Relaxed structures from a DFT study of a Ga dangling bond (backed by two As and one O) near the interface of Al2O3 on cation-terminated In0.5Ga0.5As(001)

They can include metastable forms and reference structures, such as a clean host or a free molecule. Learned potentials proposed many of the starting structures, and made any amorphous part.

A reaction's end (Al58As48Ga28H2In28O98), relaxed in r2SCAN:
262
Lattice="11.849 0 0 0 11.7451 0 0.4268 0.5867 31.418" pbc="T T T"
In 0.577 0.189 0.131
Ga 9.066 3.131 0.109
O 7.896 10.593 0.146
In 11.439 6.463 0.182
In 6.135 0.02 0.514
Ga 2.934 9.149 0.878
Ga 9.032 9.294 0.858
H 3.87 3.768 1.179
As 1.985 1.816 1.651
As 7.691 1.765 1.682
As 10.293 4.653 1.685
As 4.766 4.855 1.749
As 1.573 7.395 1.772
As 7.619 7.481 1.793
As 10.626 10.781 1.881
As 4.437 10.592 2.062
In 0.2 3.107 3.027
Ga 9.103 0.34 3.239
Ga 3.095 6.075 3.238
Ga 2.967 0.384 3.348
In 6.136 3.215 3.262
Ga 8.974 6.056 3.272
In 6.046 8.952 3.317
In 0.151 9.078 3.285
As 1.725 4.579 4.641
As 7.699 10.527 4.641
As 4.503 1.754 4.726
As 10.411 1.83 4.697
As 10.375 7.566 4.688
As 7.673 4.641 4.801
As 4.39 7.56 4.752
As 1.743 10.518 4.781
In 6.087 0.226 6.148
In 0.162 6.101 6.124
Ga 9.022 9.06 6.143
In 0.101 0.275 6.156
Ga 3.111 3.193 6.166
Ga 9.06 3.203 6.229
In 6.034 6.117 6.207
Ga 3.083 9.067 6.233
As 1.729 1.728 7.629
As 7.666 1.708 7.645
As 7.646 7.619 7.635
As 10.365 10.531 7.626
As 4.438 4.649 7.663
As 10.419 4.674 7.663
As 1.712 7.58 7.651
As 4.479 10.534 7.654
Ga 9.014 0.241 9.11
Ga 3.089 0.26 9.09
In 0.142 3.179 9.129
In 6.059 3.182 9.108
Ga 3.081 6.122 9.107
Ga 9.024 6.146 9.085
In 6.048 9.062 9.135
In 11.947 9.057 9.098
As 1.694 10.544 10.546
As 4.444 1.728 10.572
As 10.379 1.705 10.587
As 1.706 4.693 10.585
As 7.656 4.688 10.556
As 4.451 7.562 10.583
As 10.372 7.581 10.59
As 7.65 10.53 10.59
In 6.076 0.294 12.038
Ga 3.07 3.219 12.005
Ga 9.02 3.222 12.012
Ga 3.031 9.034 11.97
Ga 8.99 9.033 12.039
In 11.967 0.238 12.079
In 6.076 6.129 12.08
In 11.967 6.132 12.097
As 4.416 10.498 13.362
As 1.681 1.814 13.485
As 7.654 1.812 13.495
As 4.441 4.649 13.498
As 10.337 10.479 13.506
As 10.38 4.634 13.556
As 1.689 7.646 13.556
As 7.674 7.582 13.584
Ga 3.091 12.011 14.746
Ga 9.009 0.289 14.889
Ga 3.073 6.12 14.932
In 6.003 9.131 14.9
In 5.992 3.188 15.017
In 11.95 3.205 15.109
Ga 9.034 6.062 15.066
In 11.825 8.987 15.073
As 1.621 10.706 16.208
As 4.505 1.472 16.334
As 7.469 10.771 16.302
As 4.507 7.563 16.386
As 10.378 1.577 16.502
As 7.662 4.543 16.533
As 1.78 4.715 16.483
As 10.386 7.44 16.685
Ga 2.907 9.058 17.409
Ga 8.765 9.122 17.494
Ga 3.075 2.916 17.62
In 6.43 6.446 17.789
In 0.436 0.484 18.022
Ga 8.886 2.82 18.004
O 1.529 8.009 18.149
In 6.084 0.402 18.275
In 0.496 6.195 18.291
O 7.386 8.17 18.385
O 1.624 2.135 18.577
O 7.85 1.504 18.924
O 4.34 3.341 18.939
H 9.655 3.7 19.025
O 2.813 10.034 19.087
O 8.751 10.179 19.117
O 3.371 6.032 19.503
O 4.335 0.713 19.6
Al 1.353 8.997 19.58
Al 7.225 9.311 19.747
O 5.729 10.261 19.662
O 0.736 4.642 19.759
Al 4.584 4.851 19.777
O 6.073 5.844 19.785
O 11.501 9.351 19.825
O 11.671 11.777 19.958
Al 1.161 2.972 20.059
Al 10.198 10.662 20.119
Al 4.045 10.799 20.139
O 11.801 6.979 20.471
Al 4.382 2.258 20.569
Al 8.018 1.488 20.743
O 11.477 2.519 20.808
O 6.28 2.218 20.893
O 2.272 8.335 20.942
Al 3.107 6.829 20.983
O 9.584 0.508 21.108
O 2.609 2.944 21.079
Al 0.472 5.53 21.243
O 7.206 8.227 21.186
Al 6.21 6.73 21.349
Al 11.015 8.359 21.331
O 4.761 4.042 21.37
O 9.603 9.569 21.413
O 8.575 3.112 21.496
Al 11.436 0.865 21.629
O 3.208 10.632 21.797
Al 10.306 3.3 21.928
Al 6.718 3.702 21.903
O 7.348 11.935 21.914
O 2.139 5.68 21.99
O 4.561 6.948 21.976
O 4.31 1.217 22.175
O 10.972 4.922 22.228
O 6.936 5.454 22.35
O 1.264 0.934 22.385
Al 3.086 4.092 22.424
O 9.898 7.407 22.457
Al 8.501 8.57 22.487
O 0.349 9.067 22.519
Al 2.167 9.265 22.46
Al 5.99 1.097 22.609
Al 8.99 11.494 22.788
Al 2.885 12.114 22.823
O 10.874 11.458 23.028
O 11.02 2.319 23.229
O 6.529 2.706 23.352
Al 10.284 6.047 23.477
O 1.612 3.758 23.589
O 2.889 8.118 23.629
O 4.161 4.765 23.697
O 8.557 9.976 23.661
Al 1.049 2.073 23.78
Al 3.814 6.578 23.777
O 7.598 7.706 23.822
Al 11.818 10.24 23.811
O 8.841 1.162 23.936
Al 7.285 6.004 24.032
O 1.804 10.353 24.061
O 8.954 5.193 24.226
O 6.166 0.475 24.391
O 2.808 1.3 24.366
O 11.761 6.377 24.423
Al 7.342 1.781 24.59
Al 1.181 5.117 24.7
O 5.271 6.825 24.732
Al 10.312 1.669 24.877
Al 2.411 9 25.092
Al 8.173 8.958 25.088
O 12.096 1.471 25.228
Al 5.041 4.693 25.245
O 6.797 4.806 25.238
O 2.622 5.96 25.237
O 11.036 9.574 25.235
O 6.348 9.574 25.388
O 9.476 7.585 25.537
O 10.222 3.351 25.731
Al 8.526 4.154 25.697
Al 11.412 7.787 25.697
Al 3.698 1.496 25.887
Al 5.394 8.183 25.883
Al 6.081 11.251 25.888
O 7.826 2.532 26.047
O 4.607 3.07 26.002
O 1.258 8.328 26.213
O 3.73 8.781 26.218
O 9.753 0.512 26.279
O 1.044 4.299 26.283
O 4.579 11.858 26.578
O 8.587 9.726 26.678
Al 10.288 10.522 26.694
Al 0.755 1.053 26.828
O 4.519 5.396 26.905
Al 11.4 3.635 27.018
Al 2.611 5.147 26.963
O 11.157 6.607 27.041
Al 9.393 6.675 27.046
O 2.394 1.557 27.128
O 6.554 7.498 27.076
O 12.134 11.178 27.056
O 8.718 5.072 27.226
O 6.948 12.086 27.241
Al 8.464 1.313 27.383
Al 2.59 8.122 27.599
Al 4.859 3.709 27.756
O 11.552 2.056 27.859
O 1.911 6.451 27.999
Al 7.618 8.868 28.019
Al 5.593 6.37 28.139
O 10.802 9.514 28.216
O 3.089 3.911 28.271
O 8.848 7.496 28.445
O 4.153 7.59 28.418
O 6.034 9.746 28.407
Al 5.409 12.156 28.392
O 4.873 2.156 28.546
O 8.701 2.696 28.518
O 6.263 4.662 28.474
Al 12.075 6.172 28.473
O 11.562 4.484 28.565
Al 12.228 10.426 28.622
Al 8.01 4.265 28.704
O 1.967 9.534 28.704
Al 3.044 1.976 28.776
O 9.265 12.09 28.855
O 3.668 11.945 29.168
Al 10.649 1.354 29.26
Al 5.195 8.607 29.422
Al 9.977 8.505 29.452
O 8.415 9.535 29.502
O 11.379 7.239 29.615
O 6.205 7.171 29.739
O 11.855 11.793 29.743
Al 3.015 10.495 29.792
Al 8.084 11.194 29.805
O 1.711 2.304 29.924
Al 0.502 3.608 29.931
O 6.51 12.041 29.865
Ga 3.043 5.313 30.261
O 8.352 4.789 30.421
O 10.864 2.689 30.549
O 1.152 5.114 30.588
O 4.197 9.416 30.585
O 10.446 8.797 31.175
O 2.152 10.776 31.292
In 7.096 6.321 31.391

A reaction's end (Al58As48Ga28H2In28O98), relaxed in r2SCAN:
262
Lattice="11.849 0 0 0 11.7451 0 0.4268 0.5867 31.418" pbc="T T T"
In 0.446 0.112 0.027
Ga 9.142 3.131 0.076
O 7.92 10.612 0.104
In 11.398 6.593 0.298
In 6.168 0.035 0.454
Ga 2.299 3.651 0.769
Ga 2.903 9.173 0.874
Ga 8.991 9.294 0.871
H 7.027 4.388 1.167
As 4.216 4.949 1.472
As 7.644 1.82 1.645
As 10.213 4.724 1.7
As 7.49 7.583 1.747
As 1.56 1.642 1.888
As 1.473 7.528 1.859
As 10.545 10.823 1.886
As 4.398 10.675 2.002
In 5.868 3.389 2.918
Ga 8.963 0.361 3.213
In 11.78 3.234 3.236
Ga 2.919 6.079 3.242
Ga 8.814 6.145 3.23
In 5.952 9.008 3.312
In 11.886 9.17 3.346
Ga 3.017 0.394 3.434
As 4.464 1.9 4.681
As 1.582 4.65 4.728
As 7.457 4.662 4.651
As 4.271 7.593 4.715
As 10.25 7.613 4.686
As 7.588 10.571 4.657
As 10.221 1.811 4.761
As 1.671 10.587 4.805
In 5.99 0.312 6.124
Ga 8.917 9.102 6.15
In 11.865 0.328 6.191
Ga 3.014 3.239 6.176
Ga 8.845 3.264 6.179
In 5.932 6.16 6.157
In 11.86 6.178 6.173
Ga 3.005 9.096 6.229
As 1.647 1.779 7.645
As 10.256 4.702 7.633
As 7.542 7.644 7.62
As 4.395 10.589 7.629
As 10.277 10.564 7.63
As 7.548 1.76 7.661
As 4.356 4.702 7.654
As 1.621 7.632 7.66
Ga 3.012 0.296 9.092
Ga 8.934 0.289 9.104
In 5.96 3.241 9.123
In 11.876 3.24 9.104
Ga 2.999 6.165 9.103
Ga 8.919 6.184 9.087
In 5.966 9.112 9.113
In 11.866 9.106 9.114
As 10.309 1.742 10.581
As 4.369 1.76 10.575
As 1.623 4.727 10.567
As 7.578 4.723 10.571
As 4.384 7.603 10.571
As 10.297 7.607 10.584
As 1.629 10.581 10.555
As 7.582 10.562 10.579
In 6.021 0.33 12.033
Ga 2.995 3.253 11.995
Ga 8.961 3.256 12.014
Ga 2.977 9.067 11.971
Ga 8.931 9.067 12.034
In 11.906 0.283 12.079
In 6.009 6.179 12.084
In 11.905 6.171 12.094
As 4.373 10.526 13.359
As 1.633 1.843 13.488
As 7.611 1.835 13.494
As 4.385 4.676 13.486
As 10.291 10.506 13.502
As 10.337 4.66 13.555
As 7.631 7.612 13.584
As 1.645 7.67 13.553
Ga 3.057 0.296 14.745
Ga 8.98 0.321 14.893
Ga 3.036 6.146 14.932
In 5.972 9.168 14.898
In 5.95 3.22 15.005
In 11.92 3.243 15.113
Ga 9 6.087 15.068
In 11.791 9.018 15.069
As 1.603 10.72 16.208
As 4.5 1.479 16.324
As 7.463 10.78 16.31
As 4.493 7.582 16.376
As 10.369 1.599 16.5
As 7.632 4.558 16.527
As 1.771 4.728 16.491
As 10.378 7.45 16.682
Ga 2.902 9.075 17.402
Ga 8.768 9.129 17.496
Ga 3.088 2.925 17.618
In 6.415 6.468 17.788
In 0.435 0.502 18.019
Ga 8.884 2.843 18
O 1.542 8.014 18.154
In 6.104 0.408 18.274
In 0.502 6.205 18.307
O 7.388 8.181 18.387
O 1.646 2.134 18.576
O 7.881 1.501 18.92
O 4.366 3.338 18.933
H 9.646 3.739 19.013
O 2.838 10.034 19.087
O 8.781 10.171 19.126
O 3.419 6.033 19.507
O 4.363 0.707 19.59
Al 1.39 8.992 19.595
O 5.757 10.257 19.678
O 0.78 4.637 19.761
Al 4.624 4.843 19.777
O 6.113 5.837 19.784
Al 7.251 9.309 19.762
O 11.538 9.342 19.84
O 11.705 11.767 19.953
Al 1.198 2.966 20.063
Al 10.234 10.649 20.125
Al 4.076 10.792 20.139
O 11.843 6.97 20.474
Al 4.418 2.251 20.564
Al 8.065 1.473 20.739
O 11.513 2.507 20.802
O 6.323 2.201 20.889
O 2.32 8.324 20.95
Al 3.159 6.82 20.994
O 9.628 0.495 21.112
O 2.648 2.935 21.082
Al 0.525 5.522 21.247
O 7.25 8.215 21.193
Al 11.059 8.351 21.341
O 4.807 4.027 21.364
Al 6.256 6.716 21.353
O 9.642 9.558 21.424
O 8.619 3.097 21.491
Al 11.477 0.854 21.631
O 3.249 10.616 21.8
Al 10.35 3.291 21.927
Al 6.762 3.686 21.898
O 7.396 11.916 21.905
O 2.189 5.666 21.993
O 4.612 6.932 21.988
O 4.357 1.2 22.159
O 11.025 4.91 22.225
O 6.986 5.436 22.345
O 1.309 0.919 22.376
Al 3.132 4.079 22.43
O 9.953 7.395 22.469
Al 8.547 8.553 22.494
O 0.398 9.053 22.524
Al 2.217 9.245 22.475
Al 6.038 1.083 22.591
Al 9.034 11.477 22.794
Al 2.932 12.104 22.809
O 10.918 11.44 23.035
O 11.072 2.305 23.223
O 6.573 2.688 23.347
Al 10.35 6.03 23.481
O 1.667 3.744 23.602
O 2.944 8.094 23.641
O 4.221 4.741 23.696
O 8.596 9.959 23.674
Al 1.106 2.057 23.777
Al 3.87 6.552 23.801
O 7.657 7.676 23.828
Al 11.867 10.223 23.821
O 8.887 1.159 23.932
Al 7.344 5.972 24.029
O 1.853 10.325 24.076
O 9.019 5.157 24.206
O 2.861 1.287 24.347
O 11.825 6.35 24.436
O 6.216 12.193 24.363
Al 7.38 1.765 24.588
Al 1.257 5.099 24.732
O 5.337 6.785 24.748
Al 10.378 1.648 24.867
Al 8.227 8.922 25.095
Al 2.464 8.972 25.108
O 12.156 1.425 25.21
Al 5.105 4.656 25.245
O 6.87 4.766 25.23
O 11.079 9.535 25.232
O 2.705 5.928 25.264
O 6.4 9.524 25.399
O 9.534 7.542 25.54
O 10.311 3.329 25.749
Al 8.613 4.114 25.667
Al 11.471 7.755 25.702
Al 6.118 11.21 25.839
Al 3.751 1.461 25.869
Al 5.452 8.133 25.911
O 4.696 3.016 25.974
O 7.892 2.498 26.056
O 1.307 8.297 26.22
O 3.788 8.737 26.235
O 9.814 12.209 26.24
O 1.109 4.286 26.309
O 4.621 11.802 26.537
O 8.643 9.675 26.693
Al 10.342 10.478 26.694
Al 0.798 1.028 26.822
O 4.61 5.341 26.924
Al 2.687 5.094 27.036
Al 9.441 6.636 27.047
O 12.163 11.151 27.043
O 2.449 1.492 27.112
Al 11.481 3.651 27.072
O 11.205 6.559 27.053
O 6.634 7.444 27.089
O 8.821 5.011 27.201
O 6.99 12.028 27.191
Al 8.523 1.22 27.325
Al 2.666 8.076 27.616
Al 4.938 3.644 27.741
O 11.628 2.058 27.854
O 1.975 6.436 27.999
Al 7.674 8.81 28.033
Al 5.682 6.298 28.147
O 3.183 3.805 28.235
O 10.871 9.439 28.211
O 4.233 7.526 28.433
Al 5.456 12.093 28.353
O 4.965 2.087 28.517
O 8.951 2.603 28.481
O 6.384 4.567 28.456
Al 12.158 6.199 28.463
O 8.915 7.439 28.461
O 6.097 9.664 28.465
Al 0.415 10.405 28.608
Al 3.126 1.941 28.744
Al 8.151 4.169 28.653
O 11.812 4.48 28.674
O 2.01 9.506 28.692
O 9.279 11.995 28.779
O 3.748 11.883 29.128
Al 10.553 1.435 29.175
Al 5.243 8.525 29.478
Al 10.033 8.464 29.461
O 8.474 9.475 29.516
O 11.475 7.185 29.687
O 11.791 11.785 29.676
O 6.247 7.061 29.778
Al 3.067 10.459 29.768
Al 8.111 11.135 29.769
O 6.556 12.006 29.819
O 1.834 2.178 29.97
Al 0.67 3.523 30.018
O 8.612 4.752 30.26
O 10.954 2.64 30.561
O 4.205 9.361 30.61
O 1.361 4.735 31.1
O 10.45 8.798 31.196
O 2.159 10.796 31.236
In 7.233 6.228 31.377

A reaction's end (Al58As48Ga28H2In28O98), relaxed in r2SCAN:
262
Lattice="11.849 0 0 0 11.7451 0 0.4268 0.5867 31.418" pbc="T T T"
In 0.462 0.146 0.027
Ga 9.079 3.149 0.137
In 6.496 5.63 0.053
O 7.918 10.607 0.13
In 11.474 6.494 0.186
In 6.183 0.062 0.508
Ga 9.037 9.289 0.841
Ga 2.914 9.17 0.864
H 2.692 2.5 1.316
As 4.482 4.524 1.456
As 7.711 1.797 1.712
As 10.273 4.713 1.687
As 7.597 7.486 1.738
As 1.602 7.394 1.775
As 1.65 1.571 1.925
As 10.626 10.781 1.891
As 4.457 10.604 2.021
In 6.042 3.306 3.145
Ga 3.254 5.991 3.075
Ga 9.097 0.351 3.243
In 0.091 3.278 3.177
Ga 8.924 6.097 3.263
In 6.065 8.947 3.293
In 0.16 9.059 3.276
Ga 3.079 0.288 3.472
As 1.797 4.652 4.625
As 7.698 10.534 4.636
As 4.538 1.788 4.733
As 10.386 1.825 4.735
As 4.392 7.543 4.7
As 10.365 7.572 4.682
As 7.631 4.632 4.758
As 1.731 10.486 4.812
In 0.176 6.121 6.111
Ga 9.021 9.069 6.14
In 6.1 0.233 6.152
In 0.108 0.283 6.178
Ga 3.103 3.197 6.162
Ga 9.019 3.22 6.225
In 6.033 6.13 6.179
Ga 3.104 9.031 6.225
As 1.734 1.739 7.636
As 10.416 4.685 7.638
As 7.645 7.621 7.626
As 4.481 10.53 7.64
As 10.362 10.536 7.629
As 7.658 1.719 7.659
As 4.441 4.661 7.651
As 1.716 7.582 7.66
Ga 9.015 0.249 9.114
Ga 3.097 0.259 9.086
In 0.13 3.192 9.121
In 6.049 3.196 9.111
Ga 3.084 6.119 9.108
Ga 9.029 6.154 9.074
In 6.051 9.065 9.128
In 11.949 9.065 9.1
As 1.698 10.55 10.547
As 4.444 1.731 10.572
As 10.381 1.713 10.588
As 1.704 4.694 10.582
As 7.661 4.696 10.551
As 4.454 7.566 10.581
As 10.374 7.584 10.588
As 7.65 10.532 10.588
In 6.079 0.298 12.038
Ga 3.068 3.22 12.004
Ga 9.02 3.228 12.011
Ga 3.035 9.037 11.969
Ga 8.992 9.036 12.038
In 11.97 0.245 12.078
In 6.08 6.135 12.077
In 11.969 6.136 12.096
As 4.419 10.502 13.362
As 1.683 1.817 13.488
As 7.656 1.816 13.495
As 4.443 4.652 13.494
As 10.34 10.484 13.505
As 10.382 4.638 13.556
As 1.692 7.649 13.556
As 7.677 7.586 13.584
Ga 3.094 12.013 14.748
Ga 9.012 0.292 14.89
Ga 3.077 6.123 14.931
In 6.006 9.134 14.901
In 5.993 3.192 15.016
In 11.95 3.208 15.111
Ga 9.037 6.065 15.067
In 11.828 8.992 15.072
As 1.623 10.709 16.211
As 4.508 1.475 16.334
As 7.473 10.774 16.303
As 4.509 7.566 16.388
As 10.381 1.579 16.505
As 7.663 4.545 16.534
As 1.785 4.716 16.482
As 10.389 7.443 16.686
Ga 2.908 9.061 17.412
Ga 8.768 9.124 17.497
Ga 3.078 2.917 17.622
In 6.432 6.448 17.792
In 0.438 0.485 18.028
Ga 8.886 2.823 18.004
O 1.53 8.011 18.15
In 6.085 0.403 18.276
In 0.5 6.195 18.29
O 7.388 8.173 18.386
O 1.628 2.135 18.58
O 7.85 1.508 18.927
O 4.342 3.343 18.942
H 9.655 3.702 19.026
O 2.812 10.036 19.09
O 8.752 10.182 19.122
O 3.377 6.037 19.508
O 4.337 0.714 19.603
Al 1.353 8.996 19.584
Al 7.226 9.313 19.748
O 5.729 10.261 19.663
O 0.743 4.644 19.76
Al 4.588 4.853 19.78
O 6.078 5.846 19.79
O 11.501 9.352 19.825
O 11.672 11.778 19.965
Al 1.165 2.973 20.061
Al 10.199 10.663 20.124
Al 4.045 10.8 20.141
O 11.806 6.982 20.474
Al 4.383 2.259 20.573
Al 8.019 1.49 20.746
O 11.479 2.521 20.804
O 6.281 2.219 20.9
O 2.276 8.336 20.945
Al 3.114 6.832 20.989
O 9.584 0.511 21.114
O 2.612 2.947 21.083
Al 0.479 5.533 21.244
O 7.21 8.229 21.187
Al 11.016 8.361 21.332
O 4.765 4.045 21.374
Al 6.215 6.732 21.355
O 9.606 9.571 21.419
O 8.575 3.115 21.497
Al 11.436 0.87 21.635
O 3.211 10.633 21.801
Al 10.307 3.302 21.923
Al 6.719 3.704 21.907
O 7.349 11.937 21.917
O 2.144 5.682 21.994
O 4.567 6.951 21.985
O 4.312 1.219 22.179
O 10.975 4.923 22.223
O 1.266 0.935 22.387
Al 3.091 4.095 22.428
O 6.941 5.454 22.354
O 9.899 7.408 22.46
Al 8.502 8.573 22.49
O 0.349 9.072 22.516
Al 2.168 9.266 22.462
Al 5.993 1.102 22.612
Al 8.986 11.5 22.797
Al 2.887 12.116 22.826
O 10.869 11.464 23.04
O 11.024 2.319 23.223
O 6.53 2.711 23.36
Al 10.292 6.044 23.474
O 1.618 3.761 23.593
O 2.887 8.116 23.632
O 4.168 4.768 23.701
O 8.549 9.978 23.666
Al 1.057 2.076 23.782
Al 3.818 6.58 23.785
O 7.592 7.704 23.821
Al 11.816 10.241 23.811
O 8.834 1.177 23.94
Al 7.298 5.999 24.034
O 1.803 10.355 24.062
O 8.963 5.19 24.228
O 6.165 0.476 24.391
O 2.808 1.304 24.367
O 11.768 6.376 24.419
Al 7.335 1.787 24.604
Al 1.194 5.122 24.707
O 5.266 6.816 24.756
Al 10.32 1.67 24.868
Al 2.406 9.001 25.092
Al 8.161 8.955 25.09
O 12.101 1.474 25.226
O 6.807 4.804 25.244
O 11.028 9.564 25.226
Al 5.044 4.705 25.255
O 2.636 5.957 25.252
O 6.338 9.565 25.395
O 9.468 7.579 25.535
O 10.229 3.351 25.73
Al 8.537 4.149 25.698
Al 11.408 7.784 25.689
Al 3.691 1.498 25.893
Al 5.387 8.176 25.907
Al 6.064 11.245 25.878
O 4.609 3.071 26.005
O 7.825 2.531 26.073
O 1.252 8.322 26.209
O 3.724 8.791 26.218
O 9.754 0.503 26.259
O 1.052 4.304 26.287
O 4.567 11.852 26.572
O 8.581 9.72 26.681
Al 10.283 10.511 26.687
Al 0.745 1.054 26.832
O 4.532 5.386 26.931
Al 11.409 3.649 27.023
Al 2.619 5.138 26.985
O 11.151 6.587 27.022
Al 9.386 6.663 27.04
O 12.123 11.174 27.036
O 2.387 1.552 27.139
O 6.564 7.488 27.085
O 8.742 5.045 27.24
O 6.932 12.084 27.227
Al 8.464 1.276 27.358
Al 2.589 8.125 27.597
O 11.554 2.072 27.85
Al 4.869 3.698 27.763
O 1.91 6.455 28.002
Al 7.626 8.85 28.028
Al 5.614 6.354 28.156
O 10.802 9.491 28.202
O 3.094 3.89 28.28
Al 12.072 6.183 28.448
O 8.858 7.484 28.439
O 4.161 7.6 28.4
O 6.05 9.738 28.427
Al 5.406 12.147 28.391
O 4.881 2.145 28.549
O 8.85 2.665 28.527
O 6.301 4.625 28.469
O 11.62 4.484 28.587
Al 12.201 10.439 28.61
Al 8.056 4.229 28.724
O 1.947 9.541 28.695
Al 3.048 1.975 28.783
O 9.227 12.049 28.81
Al 10.515 1.46 29.202
O 3.672 11.939 29.159
Al 5.198 8.594 29.431
Al 9.984 8.491 29.454
O 8.419 9.506 29.52
O 11.376 7.209 29.622
O 11.768 11.829 29.682
O 6.198 7.148 29.753
Al 3.01 10.49 29.773
Al 8.07 11.165 29.795
O 6.511 12.042 29.864
O 1.737 2.281 29.982
Al 0.536 3.606 29.966
Ga 3.047 5.404 30.328
O 8.347 4.747 30.438
O 10.876 2.7 30.567
O 4.182 9.413 30.578
O 1.192 5.066 30.704
O 10.498 8.832 31.158
O 2.137 10.8 31.263
